Relaxed structures from a DFT study of an O vacancy holding one H in amorphous In-Ga oxide (In:Ga = 1:2)

They can include metastable forms and reference structures, such as a clean host or a free molecule. Learned potentials proposed many of the starting structures, and made any amorphous part.

A periodic cell (Ga48HIn24O107, charge -1), relaxed in HSE06:
180
Lattice="13.1812 0 0 0 13.1812 0 0 0 13.1812" pbc="T T T"
O 5.823 10.711 0.019
Ga 8.166 0.552 0.248
In 1.186 8.613 0.231
In 3.656 10.795 0.208
O 7.869 8.557 0.292
O 3.13 4.583 0.418
O 1.497 1.906 0.488
O 7.826 5.206 0.666
O 5.187 7.209 0.941
O 8.488 12.059 0.91
Ga 4.832 0.58 1.005
O 3.277 12.749 1.039
O 8.645 2.113 1.081
In 6.878 3.333 1.14
In 11.52 6.706 1.103
Ga 9.472 8.839 1.061
O 1.678 10.514 1.368
Ga 10.464 11.795 1.424
Ga 6.84 11.338 1.453
In 7.189 6.949 1.567
Ga 0.706 12.058 1.649
O 4.983 2.235 1.747
In 10.703 2.137 1.905
O 12.255 11.249 1.972
Ga 2.558 4.683 2.103
O 9.431 7.251 2.054
O 2.137 8.057 2.117
O 4.167 10.031 2.249
O 9.97 10.141 2.244
Ga 1.233 1.976 2.291
O 5.697 12.553 2.302
O 12.721 2.761 2.423
O 10.438 0.118 2.5
O 0.798 5.39 2.475
O 12.487 7.999 2.493
O 11.096 5.183 2.611
O 7.207 10.049 2.633
In 4.287 7.765 2.761
O 1.065 0.225 2.907
O 2.489 3.073 3.079
Ga 0.897 7.182 3.135
Ga 12.165 9.758 3.075
Ga 2.346 9.907 3.124
O 6.71 3.598 3.186
O 3.504 5.803 3.228
Ga 12.628 4.384 3.267
O 6.257 7.354 3.388
Ga 4.691 11.412 3.397
Ga 9.924 6.234 3.591
In 4.842 2.638 3.714
Ga 8.649 10.225 3.689
O 10.243 2.378 3.939
O 0.666 9.823 3.937
O 2.947 11.626 4.019
Ga 9.642 0.416 4.18
O 7.936 1.121 4.232
O 8.314 5.715 4.227
O 3.402 8.868 4.359
In 8.243 3.352 4.504
O 8.746 8.629 4.625
O 11.227 10.011 4.632
O 8.781 11.79 4.628
Ga 1.761 12.903 4.592
Ga 7.465 7.281 4.734
O 5.879 11.415 4.806
O 5.154 0.892 4.922
O 1.187 6.771 4.89
O 10.888 7.003 4.904
Ga 6.801 13.089 4.94
O 12.451 4.436 5.099
In 2.98 5.42 5.187
O 4.521 3.928 5.259
O 0.372 12.244 5.571
O 2.447 1.078 5.659
O 12.688 1.78 5.679
Ga 11.292 3.038 5.707
Ga 10.439 8.656 5.685
O 10.399 0.242 5.896
O 9.705 3.973 5.865
In 12.588 6.417 5.934
In 13.044 10.207 5.891
Ga 3.136 8.672 6.119
Ga 12.189 0.023 6.35
O 3.828 6.945 6.345
O 7.316 3.176 6.442
Ga 4.075 0.765 6.495
O 6.907 7.569 6.495
O 1.955 4.344 6.586
O 12.126 8.451 6.606
Ga 5.565 3.559 6.713
In 1.125 2.431 6.8
O 1.665 9.517 6.811
In 5.661 11.062 6.812
In 9.372 11.758 6.783
O 7.269 12.701 6.769
O 9.408 9.634 6.966
O 4.482 9.391 7.22
O 11.646 11.367 7.188
Ga 5.401 6.799 7.296
O 5.018 1.989 7.5
Ga 9.003 3.419 7.489
O 4.325 12.434 7.517
Ga 8.034 8.673 7.683
O 10.957 2.936 7.753
O 5.351 5.015 7.788
O 0.087 6.473 7.915
O 10.394 7.129 7.989
O 12.307 0.635 8.104
O 7.084 10.243 8.132
In 6.836 1.071 8.239
O 8.816 1.683 8.212
Ga 1.294 5.109 8.151
O 2.053 1.48 8.434
O 0.311 3.598 8.435
Ga 12.014 7.853 8.491
Ga 10.535 1.119 8.637
Ga 1.431 9.92 8.605
O 8.512 4.648 8.785
O 12.846 9.579 8.938
O 1.815 11.675 8.919
Ga 11.591 11.075 9.046
O 9.96 12.412 8.976
O 2.64 5.79 9.145
O 5.252 7.369 9.064
O 8.053 7.58 9.084
Ga 4.402 8.986 9.051
Ga 9.574 6.172 9.313
In 0.654 0.16 9.379
Ga 11.895 3.576 9.36
O 2.637 8.856 9.488
In 4.454 5.048 9.697
Ga 6.757 11.117 9.736
In 3.686 12.115 9.697
O 6.59 2.53 9.785
O 6.678 12.907 9.836
O 11.007 5.073 9.899
O 5.004 10.503 9.898
O 4.212 0.862 9.995
Ga 2.832 2.045 10.011
O 11.12 1.994 10.227
Ga 7.557 3.977 10.238
Ga 6.952 7.005 10.402
O 11.833 7.582 10.396
O 10.614 10.185 10.41
O 12.461 12.156 10.384
O 6.28 5.298 10.578
In 1.755 7.175 10.551
O 3.527 3.539 10.794
O 1.427 1.234 11.069
O 13.054 3.91 11.066
O 8.667 6.337 11.076
O 7.848 10.582 11.108
In 9.552 11.878 11.085
In 5.777 1.35 11.276
In 12.312 5.807 11.433
O 5.98 8.172 11.499
Ga 11.536 8.989 11.495
O 8.794 3.558 11.604
H 3.9 6.39 11.559
Ga 10.023 2.174 11.7
O 3.002 11.954 11.711
O 9.008 0.616 11.768
Ga 12.638 11.606 12.138
O 13.082 9.819 12.176
In 0.051 2.39 12.34
Ga 6.892 9.549 12.306
O 5.87 3.262 12.507
Ga 9.067 5.222 12.472
Ga 4.465 7.527 12.5
O 3.912 1.457 12.578
Ga 2.355 0.313 12.651
Ga 4.02 3.32 12.71
O 3.173 8.847 12.659
O 10.882 11.782 12.781
O 10.822 5.349 12.886
O 6.375 0.444 13.054
O 11.282 2.133 13.064
O 0.034 6.892 13.085
O 10.78 8.435 13.079
O 0.531 12.723 13.112

A periodic cell (Ga48HIn24O107, charge +1), relaxed in r2SCAN:
180
Lattice="13.1812 0 0 0 13.1812 0 0 0 13.1812" pbc="T T T"
O 5.834 10.75 0.011
O 7.881 8.541 0.227
In 3.678 10.823 0.207
Ga 8.251 0.563 0.255
In 1.185 8.732 0.27
O 1.729 2.1 0.496
O 7.873 5.218 0.628
O 3.349 4.685 0.651
H 4.063 5.386 0.731
O 5.03 6.92 0.887
O 8.523 12.054 0.9
Ga 4.851 0.537 1.025
O 8.751 2.145 1.049
In 11.691 6.639 1.023
Ga 9.535 8.769 0.953
In 6.986 3.344 1.08
O 3.256 12.745 1.066
O 1.668 10.558 1.436
Ga 6.868 11.352 1.447
Ga 10.481 11.793 1.41
In 7.155 6.956 1.492
O 4.713 2.286 1.642
Ga 0.724 12.12 1.674
In 10.776 2.165 1.85
O 9.442 7.217 1.958
O 12.28 11.306 2.016
O 2.173 8.049 2.119
O 10.033 10.08 2.166
Ga 1.283 2.027 2.28
O 12.775 2.827 2.324
Ga 2.43 4.824 2.339
O 12.541 8.076 2.259
O 4.184 10.033 2.264
O 5.709 12.57 2.315
O 10.452 0.145 2.447
O 0.715 5.543 2.422
O 11.089 5.153 2.523
O 7.224 10.031 2.593
In 4.275 7.789 2.757
O 1.094 0.302 2.906
Ga 12.104 9.761 3.016
O 6.634 3.521 3.097
O 2.429 3.172 3.176
Ga 12.628 4.43 3.236
Ga 2.358 9.928 3.158
O 3.529 5.841 3.35
O 6.247 7.388 3.315
Ga 0.866 7.453 3.272
Ga 4.68 11.423 3.409
Ga 9.901 6.227 3.491
Ga 8.687 10.188 3.627
In 4.735 2.682 3.671
O 10.272 2.368 3.895
O 0.649 9.523 3.928
O 2.91 11.632 4.024
Ga 9.634 0.393 4.131
O 8.271 5.7 4.109
O 7.929 1.123 4.175
In 8.195 3.36 4.429
O 3.398 8.879 4.402
O 8.758 8.581 4.556
O 11.222 9.992 4.6
O 8.83 11.764 4.555
Ga 1.743 12.944 4.606
Ga 7.441 7.268 4.681
O 10.928 6.986 4.78
O 5.874 11.437 4.798
O 5.092 0.925 4.874
O 1.148 6.711 4.915
Ga 6.749 13.141 4.912
O 12.453 4.39 5.061
O 4.464 3.944 5.266
In 2.931 5.44 5.32
O 0.308 12.196 5.444
Ga 11.236 2.982 5.545
O 12.705 1.769 5.637
Ga 10.432 8.612 5.623
O 2.399 1.096 5.703
O 9.663 4 5.771
O 10.372 0.276 5.871
In 13.034 10.168 5.904
In 12.538 6.34 5.954
Ga 3.128 8.711 6.176
Ga 12.175 0.009 6.298
O 7.268 3.186 6.382
Ga 4.047 0.782 6.493
O 3.752 6.965 6.466
O 6.883 7.566 6.452
O 12.103 8.398 6.573
Ga 5.521 3.573 6.707
In 9.354 11.727 6.716
O 7.259 12.728 6.722
O 1.934 4.374 6.783
O 1.651 9.548 6.847
In 5.654 11.049 6.812
In 1.058 2.459 6.871
O 9.414 9.589 6.913
O 11.611 11.381 7.138
Ga 5.383 6.851 7.323
O 4.514 9.358 7.274
Ga 8.931 3.413 7.384
O 4.995 2.001 7.495
O 4.328 12.45 7.511
O 10.902 2.89 7.559
Ga 8.019 8.677 7.649
O 5.297 5.032 7.79
O 0.017 6.419 7.936
O 10.4 7.11 8.006
O 12.297 0.653 8.058
O 7.146 10.289 8.103
In 6.808 1.062 8.22
O 8.79 1.71 8.213
Ga 1.251 5.143 8.345
O 2.054 1.557 8.496
Ga 12.036 7.875 8.464
Ga 10.494 1.057 8.582
O 0.269 3.594 8.663
O 8.518 4.624 8.747
Ga 1.43 9.902 8.687
O 12.802 9.624 8.884
O 1.763 11.715 8.893
O 7.979 7.547 9.034
Ga 11.577 11.105 9.015
O 9.944 12.401 8.959
Ga 11.689 3.573 9.058
O 5.199 7.341 9.12
Ga 4.293 8.965 9.137
Ga 9.498 6.187 9.277
In 0.636 0.215 9.388
O 2.47 5.673 9.578
O 2.58 8.884 9.604
In 4.446 5.047 9.706
Ga 6.753 11.106 9.726
In 3.651 12.115 9.668
O 6.546 2.544 9.771
O 10.983 5.002 9.892
O 5.007 10.51 9.902
O 6.723 12.909 9.857
O 4.215 0.887 9.969
Ga 2.856 2.095 10.092
O 11.129 2.064 10.125
Ga 7.558 3.963 10.214
Ga 6.889 7.015 10.396
O 11.986 7.608 10.363
O 10.613 10.175 10.385
O 12.42 12.216 10.384
O 6.281 5.283 10.601
O 3.468 3.589 11.046
O 8.68 6.366 11.046
O 1.411 1.3 11.12
O 7.835 10.534 11.097
In 9.539 11.856 11.085
In 5.835 1.277 11.256
In 12.239 5.822 11.318
Ga 11.616 9.031 11.439
Ga 10.067 2.199 11.634
O 8.809 3.571 11.584
O 0.556 4.401 11.616
O 5.878 8.108 11.555
O 2.947 11.946 11.695
O 9.06 0.636 11.753
In 2.197 5.747 11.761
Ga 12.656 11.691 12.137
O 13.107 9.899 12.182
Ga 6.832 9.528 12.285
In 0.17 2.528 12.385
Ga 9.101 5.246 12.435
Ga 4.259 7.471 12.442
O 3.992 1.305 12.522
O 5.884 3.257 12.539
Ga 2.361 0.292 12.642
O 3.165 8.921 12.718
O 10.885 5.324 12.834
O 0.363 6.872 12.821
O 10.898 11.787 12.775
O 11.381 2.233 12.964
Ga 4.097 3.088 12.982
O 10.878 8.33 12.992
O 6.445 0.509 13.122
O 0.526 12.84 13.152

A periodic cell (Ga48HIn24O107, charge +1), relaxed in HSE06:
180
Lattice="13.1812 0 0 0 13.1812 0 0 0 13.1812" pbc="T T T"
O 5.829 10.738 0.008
Ga 8.236 0.56 0.241
O 7.867 8.543 0.234
In 3.681 10.845 0.216
In 1.203 8.749 0.263
O 1.668 2.053 0.508
O 7.862 5.224 0.628
O 3.387 4.674 0.651
H 4.074 5.396 0.727
O 5.019 6.934 0.888
O 8.511 12.061 0.897
Ga 4.855 0.561 1.024
O 8.748 2.132 1.043
In 11.688 6.674 1.008
Ga 9.521 8.773 0.956
In 7.003 3.344 1.097
O 3.271 12.765 1.064
O 1.673 10.563 1.442
Ga 6.859 11.358 1.437
Ga 10.473 11.783 1.408
In 7.146 6.958 1.484
O 4.782 2.303 1.648
Ga 0.709 12.11 1.68
In 10.776 2.138 1.848
O 9.424 7.226 1.957
O 12.27 11.289 2.014
O 2.179 8.056 2.109
O 10.005 10.087 2.159
Ga 1.26 2.007 2.294
O 12.759 2.821 2.34
Ga 2.461 4.788 2.338
O 12.544 8.061 2.287
O 4.181 10.037 2.268
O 5.703 12.571 2.305
O 10.45 0.136 2.443
O 0.752 5.516 2.421
O 11.118 5.211 2.514
O 7.202 10.055 2.6
In 4.275 7.788 2.764
O 1.084 0.282 2.922
Ga 12.137 9.756 3.03
O 2.444 3.136 3.15
O 6.67 3.52 3.109
Ga 12.628 4.438 3.22
Ga 0.889 7.409 3.239
Ga 2.362 9.931 3.161
O 6.248 7.377 3.303
O 3.521 5.838 3.355
Ga 4.689 11.425 3.406
Ga 9.907 6.248 3.486
Ga 8.671 10.191 3.618
In 4.782 2.67 3.672
O 10.281 2.368 3.886
O 0.66 9.549 3.935
O 2.92 11.634 4.025
Ga 9.641 0.393 4.128
O 8.289 5.706 4.117
O 7.942 1.121 4.202
In 8.212 3.361 4.44
O 3.396 8.873 4.395
O 8.751 8.588 4.546
O 8.836 11.761 4.55
O 11.232 9.985 4.596
Ga 1.748 12.93 4.621
Ga 7.445 7.266 4.671
O 10.904 6.986 4.807
O 5.868 11.446 4.808
O 5.116 0.926 4.878
O 1.151 6.707 4.898
Ga 6.767 13.131 4.929
O 12.442 4.407 5.041
O 4.454 3.917 5.263
In 2.942 5.435 5.322
Ga 11.251 2.989 5.545
O 0.317 12.197 5.477
Ga 10.425 8.624 5.62
O 2.413 1.074 5.726
O 12.72 1.783 5.674
O 9.673 3.979 5.775
O 10.393 0.258 5.852
In 12.545 6.361 5.925
In 13.026 10.168 5.906
Ga 3.118 8.713 6.166
Ga 12.184 0.017 6.312
O 7.272 3.235 6.372
O 3.75 6.968 6.449
O 6.874 7.559 6.439
Ga 4.073 0.768 6.49
O 12.092 8.404 6.573
Ga 5.523 3.566 6.705
In 9.376 11.72 6.689
O 7.28 12.701 6.73
O 1.93 4.381 6.778
O 1.644 9.552 6.843
In 5.654 11.041 6.811
In 1.085 2.462 6.883
O 9.384 9.593 6.894
O 11.594 11.377 7.145
Ga 5.378 6.849 7.31
O 4.501 9.362 7.26
Ga 8.93 3.403 7.383
O 5.039 1.979 7.486
O 4.349 12.445 7.516
O 10.897 2.881 7.565
Ga 8.012 8.664 7.649
O 5.258 5.029 7.774
O 13.174 6.417 7.907
O 12.292 0.632 8.078
O 10.373 7.157 8.056
O 7.114 10.255 8.109
In 6.827 1.03 8.231
O 8.793 1.685 8.169
Ga 1.226 5.151 8.331
O 2.039 1.573 8.521
Ga 12.031 7.878 8.465
Ga 10.492 1.052 8.595
O 0.256 3.606 8.653
Ga 1.423 9.913 8.681
O 8.523 4.6 8.76
O 12.798 9.631 8.874
O 1.776 11.72 8.912
O 7.938 7.516 9.016
Ga 11.575 11.113 9.024
O 9.95 12.402 8.986
Ga 11.679 3.572 9.053
O 5.167 7.333 9.106
Ga 4.28 8.967 9.116
Ga 9.48 6.176 9.278
In 0.643 0.214 9.395
O 2.431 5.674 9.582
O 2.572 8.89 9.586
In 4.411 5.089 9.681
Ga 6.744 11.086 9.723
In 3.655 12.111 9.686
O 6.596 2.493 9.792
O 10.991 5.014 9.881
O 4.995 10.502 9.896
O 6.702 12.885 9.851
O 4.204 0.879 9.985
Ga 2.856 2.092 10.113
O 11.109 2.075 10.125
Ga 7.545 3.95 10.225
Ga 6.873 6.995 10.393
O 12.03 7.612 10.37
O 10.627 10.179 10.401
O 12.443 12.206 10.386
O 6.253 5.267 10.567
O 3.498 3.6 11.017
O 8.654 6.354 11.041
O 1.398 1.316 11.126
O 7.829 10.532 11.096
In 9.54 11.846 11.09
In 5.829 1.254 11.249
In 12.223 5.825 11.318
Ga 11.626 9.026 11.443
Ga 10.062 2.198 11.642
O 8.819 3.579 11.583
O 0.548 4.425 11.644
O 5.875 8.095 11.553
O 2.969 11.977 11.713
O 9.07 0.627 11.757
In 2.169 5.791 11.753
Ga 12.65 11.685 12.139
O 13.102 9.898 12.199
Ga 6.826 9.522 12.282
In 0.167 2.547 12.386
Ga 9.09 5.249 12.436
O 3.98 1.355 12.533
O 5.944 3.248 12.534
Ga 4.253 7.494 12.455
Ga 2.354 0.314 12.664
O 3.168 8.949 12.715
O 10.871 5.365 12.828
O 0.355 6.901 12.828
O 10.893 11.789 12.775
Ga 4.159 3.135 12.926
O 11.383 2.252 12.965
O 10.866 8.344 12.995
O 6.432 0.491 13.101
O 0.529 12.81 13.155

A periodic cell (Ga48HIn24O107, charge +1), relaxed in r2SCAN:
180
Lattice="13.1812 0 0 0 13.1812 0 0 0 13.1812" pbc="T T T"
O 7.944 8.584 0.198
In 1.22 8.744 0.248
In 3.708 10.825 0.209
Ga 8.28 0.618 0.273
O 1.728 1.981 0.483
O 2.895 4.562 0.466
O 7.848 5.239 0.634
O 5.161 7.21 0.908
Ga 9.595 8.763 0.939
O 8.511 12.101 0.902
Ga 4.877 0.589 1.024
In 11.788 6.605 1.019
O 3.309 12.772 1.04
O 8.751 2.208 1.082
In 6.98 3.384 1.19
O 1.686 10.582 1.427
Ga 10.487 11.808 1.408
In 7.191 7.04 1.515
Ga 6.887 11.349 1.459
O 4.722 2.347 1.632
Ga 0.725 12.131 1.661
In 10.793 2.201 1.862
O 9.42 7.235 1.971
O 12.283 11.326 2.019
O 2.186 8.077 2.113
Ga 2.43 4.861 2.211
O 10.043 10.093 2.154
Ga 1.304 2.034 2.278
O 12.804 2.849 2.307
O 12.541 8.086 2.267
O 4.203 10.078 2.262
O 5.742 12.609 2.294
O 10.449 0.17 2.432
O 0.695 5.591 2.433
O 11.095 5.14 2.508
O 7.236 10.017 2.589
In 4.303 7.79 2.761
O 1.099 0.307 2.9
Ga 12.122 9.775 3.01
O 2.434 3.208 3.149
Ga 2.38 9.942 3.145
O 6.599 3.518 3.183
Ga 12.647 4.442 3.238
O 3.521 5.829 3.294
Ga 0.881 7.469 3.263
O 6.262 7.364 3.368
Ga 4.683 11.474 3.394
Ga 9.918 6.225 3.475
Ga 8.704 10.176 3.62
In 4.667 2.71 3.685
O 10.287 2.374 3.907
O 0.666 9.547 3.92
O 2.919 11.654 4.022
Ga 9.646 0.391 4.128
O 8.305 5.676 4.12
O 7.944 1.129 4.182
O 3.418 8.89 4.392
In 8.198 3.357 4.463
O 8.857 11.756 4.541
O 8.774 8.574 4.56
O 11.236 9.992 4.594
Ga 1.742 12.954 4.603
Ga 7.47 7.241 4.704
O 10.946 6.979 4.769
O 5.884 11.465 4.781
O 5.085 0.944 4.872
O 1.174 6.747 4.918
Ga 6.743 13.17 4.916
O 12.468 4.389 5.061
O 4.452 3.951 5.299
In 2.925 5.444 5.275
Ga 11.247 2.983 5.55
O 0.319 12.203 5.455
O 12.712 1.771 5.643
Ga 10.446 8.609 5.61
O 2.411 1.121 5.677
O 9.671 3.998 5.788
O 10.376 0.277 5.872
In 12.567 6.345 5.938
In 13.046 10.168 5.896
Ga 3.147 8.692 6.164
Ga 12.18 0.012 6.305
O 7.27 3.157 6.422
O 3.784 6.945 6.439
Ga 4.041 0.772 6.496
O 6.925 7.533 6.477
O 12.109 8.394 6.566
Ga 5.516 3.567 6.729
In 9.365 11.715 6.702
O 7.266 12.734 6.718
O 1.933 4.414 6.786
O 1.661 9.521 6.835
In 5.665 11.029 6.789
In 1.074 2.49 6.85
O 9.435 9.585 6.91
O 11.617 11.38 7.137
Ga 5.405 6.835 7.317
O 4.537 9.328 7.271
Ga 8.95 3.407 7.397
O 5 1.984 7.509
O 4.315 12.416 7.476
O 10.906 2.882 7.567
Ga 8.066 8.647 7.666
O 5.325 5.02 7.825
O 13.153 6.399 7.938
O 10.352 7.159 8.023
O 12.29 0.649 8.065
O 7.169 10.271 8.074
In 6.824 1.069 8.209
O 8.795 1.727 8.269
Ga 1.244 5.16 8.367
O 2.055 1.544 8.452
Ga 12.019 7.874 8.455
Ga 10.501 1.05 8.602
O 0.279 3.591 8.653
O 8.506 4.635 8.738
Ga 1.422 9.884 8.667
O 12.797 9.612 8.878
O 1.732 11.704 8.868
Ga 11.58 11.102 9.014
O 9.943 12.398 8.966
Ga 11.704 3.572 9.058
O 5.179 7.295 9.127
O 7.951 7.527 9.061
Ga 4.305 8.939 9.139
Ga 9.493 6.195 9.292
In 0.639 0.22 9.379
O 2.402 5.734 9.636
O 2.594 8.924 9.609
In 3.623 12.048 9.633
In 4.388 5.135 9.703
Ga 6.772 11.073 9.697
O 6.73 12.882 9.828
O 4.177 0.821 9.926
O 6.553 2.502 9.857
O 10.967 5 9.877
O 5.026 10.492 9.88
Ga 2.87 2.096 10.034
O 11.144 2.07 10.135
Ga 7.587 3.937 10.182
Ga 6.899 6.989 10.449
O 11.977 7.595 10.354
O 10.623 10.17 10.389
O 12.421 12.215 10.378
O 6.265 5.229 10.678
O 3.497 3.578 10.945
O 1.433 1.3 11.094
O 8.676 6.341 11.064
O 7.848 10.544 11.082
In 9.547 11.855 11.09
In 5.784 1.129 11.192
In 12.244 5.812 11.299
Ga 11.63 9.019 11.433
O 5.896 8.129 11.534
Ga 10.08 2.21 11.639
O 8.794 3.567 11.602
O 0.518 4.368 11.585
O 2.997 11.957 11.688
O 9.084 0.642 11.771
In 2.2 5.684 11.886
H 5.872 4.386 12.143
Ga 12.659 11.676 12.126
O 13.122 9.889 12.165
Ga 6.845 9.539 12.284
In 0.182 2.509 12.377
O 4.031 1.372 12.498
Ga 9.111 5.241 12.469
Ga 4.272 7.455 12.481
Ga 2.383 0.293 12.623
O 5.693 3.617 12.729
O 3.179 8.94 12.691
O 10.899 5.325 12.835
O 0.399 6.857 12.82
O 10.9 11.768 12.775
O 11.387 2.232 12.975
O 10.936 8.297 12.996
O 6.479 0.781 13.137
Ga 3.874 3.118 13.075
O 0.539 12.813 13.124
O 5.874 10.817 13.163

A periodic cell (Ga48HIn24O107, charge +1), relaxed in HSE06:
180
Lattice="13.1812 0 0 0 13.1812 0 0 0 13.1812" pbc="T T T"
O 7.949 8.6 0.197
In 1.251 8.751 0.23
In 3.718 10.835 0.212
Ga 8.26 0.616 0.257
O 1.687 1.956 0.499
O 2.892 4.542 0.469
O 7.864 5.271 0.626
O 5.158 7.22 0.911
Ga 9.597 8.759 0.946
O 8.502 12.111 0.901
Ga 4.882 0.59 1.02
In 11.826 6.621 1.005
O 3.321 12.776 1.031
O 8.747 2.2 1.07
In 7.03 3.428 1.194
O 1.691 10.58 1.429
Ga 10.483 11.801 1.408
In 7.185 7.067 1.506
Ga 6.885 11.348 1.451
O 4.731 2.34 1.639
Ga 0.721 12.121 1.666
In 10.796 2.169 1.859
O 9.371 7.261 1.997
O 12.279 11.316 2.022
O 2.184 8.08 2.105
O 10.028 10.099 2.149
Ga 2.43 4.842 2.215
Ga 1.287 2.022 2.293
O 12.789 2.844 2.324
O 12.526 8.069 2.308
O 4.2 10.08 2.263
O 5.738 12.603 2.283
O 10.446 0.161 2.43
O 0.704 5.577 2.43
O 11.111 5.197 2.496
O 7.226 10.033 2.596
In 4.299 7.782 2.763
O 1.096 0.292 2.912
Ga 12.14 9.772 3.021
O 2.44 3.189 3.138
Ga 2.384 9.941 3.141
O 6.622 3.506 3.172
Ga 12.633 4.45 3.227
O 3.505 5.828 3.298
Ga 0.891 7.454 3.251
O 6.259 7.354 3.358
Ga 4.687 11.472 3.39
Ga 9.916 6.247 3.472
Ga 8.697 10.172 3.615
In 4.689 2.71 3.681
O 10.293 2.372 3.892
O 0.673 9.561 3.923
O 2.924 11.653 4.021
Ga 9.647 0.39 4.126
O 8.316 5.675 4.131
O 7.953 1.129 4.205
O 3.411 8.878 4.381
In 8.201 3.359 4.469
O 8.867 11.749 4.537
O 8.762 8.579 4.564
O 11.241 9.982 4.594
Ga 1.743 12.94 4.616
Ga 7.469 7.237 4.693
O 10.916 6.973 4.802
O 5.873 11.481 4.788
O 5.097 0.957 4.869
O 1.167 6.737 4.906
Ga 6.747 13.173 4.932
O 12.448 4.403 5.045
O 4.449 3.942 5.291
In 2.927 5.444 5.277
Ga 11.254 2.984 5.546
O 0.319 12.202 5.479
Ga 10.438 8.613 5.616
O 2.416 1.099 5.699
O 12.72 1.782 5.677
O 9.673 3.969 5.787
O 10.392 0.261 5.856
In 12.564 6.359 5.922
In 13.036 10.168 5.896
Ga 3.138 8.697 6.152
Ga 12.184 0.018 6.319
O 7.269 3.199 6.409
O 3.777 6.95 6.427
Ga 4.059 0.766 6.489
O 6.908 7.528 6.463
O 12.103 8.4 6.565
Ga 5.516 3.565 6.724
In 9.387 11.705 6.671
O 7.278 12.719 6.721
O 1.932 4.414 6.779
O 1.655 9.531 6.825
In 5.659 11.029 6.784
In 1.089 2.494 6.862
O 9.407 9.585 6.902
O 11.598 11.376 7.145
Ga 5.394 6.828 7.308
O 4.524 9.338 7.252
Ga 8.947 3.395 7.392
O 5.034 1.969 7.497
O 4.329 12.418 7.475
O 10.897 2.873 7.572
Ga 8.041 8.642 7.657
O 5.294 5.017 7.816
O 13.157 6.407 7.911
O 12.279 0.629 8.084
O 10.358 7.179 8.056
O 7.135 10.25 8.075
In 6.833 1.046 8.218
O 8.791 1.706 8.232
Ga 1.238 5.169 8.355
O 2.027 1.562 8.477
Ga 12.03 7.875 8.457
Ga 10.494 1.045 8.616
O 0.264 3.612 8.638
O 8.518 4.612 8.747
Ga 1.419 9.896 8.656
O 12.797 9.619 8.867
O 1.743 11.711 8.881
O 7.932 7.502 9.034
Ga 11.578 11.105 9.024
O 9.949 12.398 8.998
Ga 11.694 3.571 9.052
O 5.167 7.298 9.112
Ga 4.297 8.942 9.114
Ga 9.491 6.185 9.285
In 0.64 0.218 9.386
O 2.394 5.724 9.635
O 2.591 8.93 9.584
In 3.624 12.046 9.645
In 4.375 5.137 9.692
Ga 6.761 11.066 9.69
O 6.695 12.87 9.82
O 4.153 0.818 9.932
O 6.588 2.472 9.879
O 10.982 5.009 9.873
O 5.015 10.489 9.867
Ga 2.856 2.098 10.053
O 11.121 2.081 10.134
Ga 7.587 3.93 10.19
Ga 6.891 6.978 10.431
O 12.026 7.598 10.363
O 10.64 10.17 10.411
O 12.443 12.202 10.382
O 6.255 5.22 10.66
O 3.516 3.583 10.919
O 8.668 6.34 11.047
O 1.417 1.307 11.105
O 7.843 10.555 11.074
In 9.554 11.847 11.097
In 5.759 1.117 11.18
In 12.252 5.812 11.293
Ga 11.643 9.009 11.443
O 5.91 8.117 11.532
Ga 10.08 2.21 11.649
O 8.806 3.579 11.607
O 0.522 4.383 11.61
O 3.017 11.972 11.698
O 9.098 0.637 11.778
In 2.211 5.681 11.888
Ga 12.658 11.667 12.129
H 5.882 4.392 12.151
O 13.121 9.884 12.185
Ga 6.852 9.536 12.273
In 0.188 2.526 12.388
O 4.019 1.399 12.5
Ga 9.122 5.26 12.457
Ga 4.279 7.464 12.481
Ga 2.377 0.298 12.634
O 3.196 8.956 12.687
O 5.712 3.649 12.766
O 10.905 5.364 12.825
O 0.409 6.874 12.831
O 10.901 11.77 12.777
O 11.394 2.248 12.978
O 10.939 8.296 13.009
O 6.461 0.753 13.106
Ga 3.912 3.127 13.109
O 0.547 12.786 13.128
O 5.875 10.799 13.163
